Relaxed structures: Fm-3m VN(100) on C2/m Sr2Ru3O10(110)

9 cells of VN(100) on 2 of Sr2Ru3O10(110), with [013] along [001]; the film is strained by +3.2% and +0.9% in the plane and −0.9% along its normal. The learned potential PET-MAD placed the film on the substrate, for up to three pairs of terminations. DFT then relaxed up to 6 Å on each side of the interface, with the rest of the substrate held and the rest of the film rigid, and the same atoms of each slab alone.

The interface (54 N, 60 O, 18 Ru, 12 Sr and 54 V atoms), relaxed in r2SCAN+rVV10:
198
Lattice="1.4082 6.3878 0 -12.3236 0 0 0 0 40.32" pbc="T T F"
O -11.265 1.796 7.084
O -5.103 1.796 7.084
O -5.681 3.879 8.435
O 0.481 3.879 8.435
Ru -6.016 1.875 8.502
Ru 0.146 1.875 8.502
O -4.971 6.368 8.498
O 1.191 6.368 8.498
O -7.809 2.21 8.85
O -1.647 2.21 8.85
Sr -9.457 3.909 9.052
Sr -3.296 3.909 9.052
O -7.753 5.786 9.077
O -1.591 5.786 9.077
Ru -6.103 5.317 9.575
Ru 0.059 5.317 9.575
O -11.477 1.892 10.242
O -5.315 1.892 10.242
O -7.102 4.075 10.748
O -0.94 4.075 10.748
O -10.802 4.956 10.744
O -4.64 4.956 10.744
O -7.687 0.413 10.862
O -1.525 0.413 10.862
Ru -7.244 2.209 10.879
Ru -1.082 2.209 10.879
Sr -10.235 0.177 11.477
Sr -4.074 0.177 11.477
O -9.018 2.523 11.607
O -2.857 2.523 11.607
O -6.813 2.249 12.713
O -0.651 2.249 12.713
Sr -5.695 4.699 13.04
Sr 0.467 4.699 13.04
O -8.186 4.429 13.379
O -2.024 4.429 13.379
O -8.862 0.594 13.465
O -2.7 0.594 13.465
Ru -8.572 2.522 13.516
Ru -2.41 2.522 13.516
O -10.025 6.263 13.791
O -3.863 6.263 13.791
O -10.424 2.875 13.967
O -4.262 2.875 13.967
Ru -8.435 5.841 14.641
Ru -2.273 5.841 14.641
O -7.855 2.419 15.315
O -1.693 2.419 15.315
O -6.845 5.42 15.491
O -0.684 5.42 15.491
Ru -9.707 2.772 15.765
Ru -3.546 2.772 15.765
O -9.417 4.7 15.817
O -3.255 4.7 15.817
O -10.093 0.865 15.902
O -3.931 0.865 15.902
Sr -6.422 0.595 16.242
Sr -0.26 0.595 16.242
O -5.329 3.038 16.616
O -11.427 3.176 16.675
O -3.073 2.682 17.629
O -9.226 2.751 17.654
Sr -7.777 4.751 17.704
Sr -1.746 4.97 17.736
Ru -4.91 2.936 18.422
Ru -10.98 3.239 18.478
O -1.373 0.146 18.573
O -6.241 6.361 18.644
O -5.111 1.058 18.7
O -11.265 1.382 18.741
O -4.26 4.66 18.727
O -10.279 4.936 18.848
O -6.637 3.122 19.231
O -0.408 3.63 19.231
Ru -12.209 0.135 19.824
Sr -8.837 1.654 19.788
Sr -2.671 1.659 19.787
Ru -4.703 6.156 19.79
O -2.947 5.798 20.807
O -0.646 1.687 21.006
O -10.531 3.035 21.017
O -10.564 0.101 21.141
O -5.404 4.85 21.096
O -6.982 1.11 21.23
Ru -6.261 3.023 21.183
Ru -0.135 3.622 21.159
O -8.096 3.834 21.156
O 0.533 5.54 21.244
O -4.53 2.015 21.326
O -2.077 3.552 21.527
V -2.63 5.205 22.334
V -10.324 0.017 22.79
V -1.2 2.191 22.781
V -10.662 3.122 22.772
N -2.673 0.503 22.948
V -7.991 3.782 22.864
V -5.325 4.576 22.881
V -4.275 1.525 22.985
V -7.411 0.935 23.082
N -9.075 1.969 23.116
N -9.831 4.766 23.138
N -7.074 5.615 23.135
V 0.501 6.019 23.076
N -11.925 1.161 23.212
N -6.257 2.802 23.222
N -3.679 3.645 23.193
N -0.144 3.918 23.15
N -4.058 6.285 23.151
N -1.608 2.311 24.925
N -7.207 0.968 25.018
N -4.399 1.66 25.041
V -3.312 3.559 24.994
N -2.17 5.133 24.979
N 0.593 5.882 25.033
N -10.258 0.188 25.074
V -2.7 0.455 25.102
V 0.21 1.422 25.141
V -9.075 1.771 25.13
N -10.838 3.021 25.129
N -8.031 3.776 25.121
V -0.333 3.861 25.068
N -5.173 4.567 25.11
V -7.015 5.725 25.138
V -6.071 2.813 25.215
V -9.701 4.787 25.208
V -3.909 6.176 25.164
V -7.46 0.899 26.96
V -1.412 2.35 27.012
V -2.323 5.295 27.022
V 0.449 5.964 27.002
N -2.672 0.664 27.106
N -11.995 1.183 27.12
V -4.535 1.853 27.074
N -9.174 1.961 27.132
N -6.389 2.689 27.147
V -11.187 2.999 27.109
N -3.258 3.428 27.096
V -8.195 3.94 27.11
N -0.515 4.168 27.069
V -5.114 4.27 27.121
N -10.029 4.794 27.145
N -6.902 5.498 27.131
N -4.127 6.272 27.141
V -8.757 6.38 27.11
N -10.216 0.207 29.096
V -2.606 0.562 29.096
N -7.32 0.916 29.096
V -12.035 1.271 29.096
N -4.425 1.626 29.096
V -9.14 1.981 29.096
N -1.53 2.336 29.096
V -6.245 2.691 29.096
N -10.959 3.046 29.096
V -3.35 3.401 29.096
N -8.064 3.756 29.096
V -0.454 4.11 29.096
N -5.169 4.465 29.096
V -9.883 4.82 29.096
N -2.274 5.175 29.096
V -6.988 5.53 29.096
N 0.621 5.885 29.096
V -4.093 6.24 29.096
N -2.598 0.561 31.117
N -12.026 1.271 31.117
N -9.131 1.98 31.117
N -6.236 2.69 31.117
N -3.341 3.4 31.117
N -0.446 4.11 31.117
N -9.875 4.819 31.117
N -6.98 5.529 31.117
N -4.085 6.239 31.117
V -10.206 0.204 31.201
V -7.311 0.913 31.201
V -4.416 1.623 31.201
V -1.521 2.333 31.201
V -10.949 3.043 31.201
V -8.054 3.752 31.201
V -5.159 4.462 31.201
V -2.264 5.172 31.201
V 0.631 5.882 31.201
V -2.605 0.563 32.998
V -12.033 1.273 32.998
V -9.138 1.983 32.998
V -6.243 2.693 32.998
V -3.348 3.402 32.998
V -0.453 4.112 32.998
V -9.882 4.822 32.998
V -6.987 5.532 32.998
V -4.092 6.242 32.998
N -10.211 0.209 33.224
N -7.316 0.919 33.224
N -4.421 1.629 33.224
N -1.526 2.338 33.224
N -10.954 3.048 33.224
N -8.059 3.758 33.224
N -5.164 4.468 33.224
N -2.269 5.177 33.224
N 0.626 5.887 33.224

The strained slab of Fm-3m VN(100) alone (54 N and 54 V atoms), relaxed in r2SCAN+rVV10:
108
Lattice="1.4082 6.3878 0 -12.3236 0 0 0 0 24" pbc="T T F"
N -2.387 0.485 6.804
N -11.894 1.203 6.842
N -8.975 2.063 6.783
N -3.083 3.262 6.886
N -0.243 4.044 6.89
N -9.766 4.837 6.92
N -6.911 5.567 6.87
N -3.866 6.061 6.888
N -5.997 2.585 6.962
V -10.081 0.337 7.103
V -7.417 0.919 7.09
V -4.165 1.289 7.091
V -1.207 2.333 7.11
V -10.745 2.92 7.104
V -8.021 3.958 7.104
V -4.708 4.247 7.11
V -2.005 5.145 7.136
V 0.657 5.803 7.121
V -2.527 0.423 8.918
V -11.911 1.395 8.917
V -8.944 1.843 8.903
V -5.893 2.648 8.919
V -3.329 3.3 8.908
V -6.97 5.504 8.935
N -10.141 0.222 9.011
N -7.134 0.836 8.962
N -4.26 1.476 9.013
N -1.465 2.23 8.99
N -10.671 3.022 8.986
N -7.856 3.633 8.988
V -0.211 3.877 9.011
N -5.077 4.456 9.008
V -9.565 4.8 8.957
N -2.068 4.984 8.995
N 0.775 5.824 8.986
V -3.856 6.065 9.007
N -2.519 0.487 10.987
N -11.796 1.176 10.978
N -8.993 1.925 10.993
N -6.18 2.604 10.988
V -10.907 2.958 11.034
N -3.102 3.31 10.988
V -7.941 3.86 11.047
N -0.304 4.047 11.021
N -9.773 4.753 11.004
V -2.228 5.133 10.996
N -6.722 5.43 10.98
N -3.96 6.174 11.037
V -9.935 0.01 11.056
V -7.317 0.857 11.081
V -4.347 1.756 11.082
V -1.285 2.135 11.072
V -4.931 4.212 11.069
V 0.724 6.005 11.077
N -10.046 0.128 13.022
V -2.436 0.482 13.022
N -7.15 0.837 13.022
V -11.865 1.192 13.022
N -4.255 1.547 13.022
V -8.97 1.902 13.022
N -1.36 2.257 13.022
V -6.075 2.612 13.022
N -10.789 2.967 13.022
V -3.18 3.321 13.022
N -7.894 3.676 13.022
V -0.285 4.031 13.022
N -4.999 4.386 13.022
V -9.713 4.741 13.022
N -2.104 5.096 13.022
V -6.818 5.451 13.022
N 0.791 5.806 13.022
V -3.923 6.16 13.022
N -2.428 0.482 15.043
N -11.857 1.192 15.043
N -8.961 1.901 15.043
N -6.066 2.611 15.043
N -3.171 3.321 15.043
N -0.276 4.03 15.043
N -9.705 4.74 15.043
N -6.81 5.45 15.043
N -3.915 6.16 15.043
V -10.036 0.124 15.128
V -7.141 0.834 15.128
V -4.246 1.544 15.128
V -1.351 2.254 15.128
V -10.779 2.963 15.128
V -7.884 3.673 15.128
V -4.989 4.383 15.128
V -2.094 5.093 15.128
V 0.801 5.802 15.128
V -2.435 0.484 16.925
V -11.863 1.194 16.925
V -8.968 1.904 16.925
V -6.073 2.614 16.925
V -3.178 3.323 16.925
V -0.283 4.033 16.925
V -9.712 4.743 16.925
V -6.817 5.453 16.925
V -3.922 6.162 16.925
N -10.041 0.13 17.151
N -7.146 0.84 17.151
N -4.251 1.549 17.151
N -1.356 2.259 17.151
N -10.785 2.969 17.151
N -7.889 3.679 17.151
N -4.994 4.388 17.151
N -2.099 5.098 17.151
N 0.796 5.808 17.151
